Tetragonal Ca8LiPd3 from first principles

Ca8LiPd3 was modelled from Ca2Ag (I4/mcm; itself a constructed crystal) by replacing 75% of the Ag by Zn in an ordered pattern, then replacing Zn by Pd, then replacing Ag by Li.

Method
The DFT code relaxed the cell in r2SCAN, with the DFT code's soft PAW datasets, plane waves to 500 eV, Gaussian smearing of 0.1 eV. A copy was also relaxed with the hybrid HSE06, PBEsol and the machine-learned potential MACE-MPA-0.

Computing times, on virtual CPUs of a shared Intel Xeon server
Method | k-points | One run
r2SCAN | 5×4×4 | 2.2 min on 2 CPUs
PBEsol | 5×4×4 | 4 min on 1 CPU
r2SCAN+D3(BJ)-ATM | 5×4×4 | 3.5 min on 1 CPU
HSE06 | 5×4×4 | 2.3 min on 8 CPUs
MACE-MPA-0 | n/a | 1.1 s on 1 CPU
One run is the wall time to compute the 12-atom cell from scratch, at fixed geometry with those k-points, plus any analysis of its bands, orbitals and charges, which differs between methods.

HSE06 tends to make a metal's bands too wide and its moments too large, so a GGA is often nearer to measurement. The density of states is a broadened average over interpolated bands, and can be 20% or more from the value at the Fermi level itself.

Properties
Property | r2SCAN | HSE06 | PBEsol | MACE-MPA-0
Formation energy (eV/atom) | −0.372 | −0.417 | −0.364 | −0.406
Volume per atom (Å³) | 29.20 | 29.77 | 27.66 | 29.54
Bulk modulus (GPa) | n/a | n/a | 34 | 28
Density of states within 0.4 eV of E_F (states/eV per atom) | 0.63 | 0.57 | 0.71 | n/a
Shear modulus (GPa) | n/a | n/a | 14 | 14
Debye temperature from elasticity (K) | n/a | n/a | 231 | 231
Highest phonon at Γ (cm⁻¹) | 301 | n/a | 308 | 272

It has no band gap in r2SCAN. It has none in HSE06 either.

Stability
At 0 K, r2SCAN finds it unstable, with imaginary vibration at the zone centre (down to 30i cm⁻¹), though PBEsol finds no imaginary vibration at the zone centre.

Structure
The crystal is tetragonal, P422 (No. 89), with a = 7.273 Å, c = 6.623 Å. Its sites are Ca 8p (0.329, 0.189, 0.241); Li 1b (0, 0, 1/2); Pd 1c (1/2, 1/2, 0), 1a (0, 0, 0), 1d (1/2, 1/2, 1/2).